Computed properties of Nb3VSi2Sn2 (P-6m2)

This crystal was derived from Nb3TiC2Sn2 (P3m1; itself a constructed crystal) by replacing C by Si, then rearranging the Ti and Nb atoms into a pattern of space group P-6m2, then replacing Ti by V.

How was it computed?
We optimised the atoms and lattice with plane-wave r2SCAN in our DFT code, keeping the symmetry. For comparison we relaxed it with the hybrid HSE06 (our DFT code) and PBEsol (our DFT code).

Computing times, on virtual CPUs of a shared Intel Xeon server
Method | k-points | One run
r2SCAN (our DFT code) | 9×9×1 | 78 s on 1 CPU
r2SCAN (VASP) | 9×9×1 | not given
PBEsol (our DFT code) | 9×9×1 | 59 s on 1 CPU
r2SCAN (our DFT code, second run) | 9×9×1 | 65 s on 1 CPU
HSEsol (our DFT code) | 9×9×1 | 1.9 min on 6 CPUs
HSE06 (our DFT code) | 9×9×1 | 1.8 min on 6 CPUs
One run is the wall time to compute the 16-atom cell from scratch, at fixed geometry with those k-points, plus any analysis of its bands, orbitals and charges, which differs between methods.

HSE06 tends to make a metal's bands too wide and its moments too large, so a GGA is often nearer to measurement. The density of states is a broadened average over interpolated bands, and can be 20% or more from the value at the Fermi level itself.

Where are the atoms?
data_Nb3VSi2Sn2
_symmetry_space_group_name_H-M 'P-6m2'
_symmetry_Int_Tables_number 187
_cell_length_a 3.626
_cell_length_b 3.626
_cell_length_c 26.017
_cell_angle_alpha 90
_cell_angle_beta 90
_cell_angle_gamma 120
loop_
_atom_site_label
_atom_site_fract_x
_atom_site_fract_y
_atom_site_fract_z
Si1 0.3333 0.6667 0.1281
Si2 0.3333 0.6667 0.3706
V1 0.6667 0.3333 0.3256
Nb1 0.6667 0.3333 0.1803
Nb2 0 0 0.0757
Nb3 0 0 0.424
Sn1 0.6667 0.3333 0
Sn2 0.6667 0.3333 0.5
Sn3 0 0 0.2565

What does the calculation predict?
Method | Formation energy (eV/atom) | Volume per atom (Å³) | Density of states within 0.4 eV of E_F (states/eV per atom) | Highest phonon at Γ (cm⁻¹)
r2SCAN | −0.193 | 18.52 | 0.41 | n/a
HSE06 | −0.244 | 18.18 | 0.28 | n/a
PBEsol | −0.215 | 18.09 | 0.46 | 432

It has no band gap in r2SCAN, and the states at the Fermi level are mainly Nb d and V d. It has none in HSEsol or HSE06 either.

What is known of its stability?
At 0 K, PBEsol finds no imaginary vibration at the zone centre.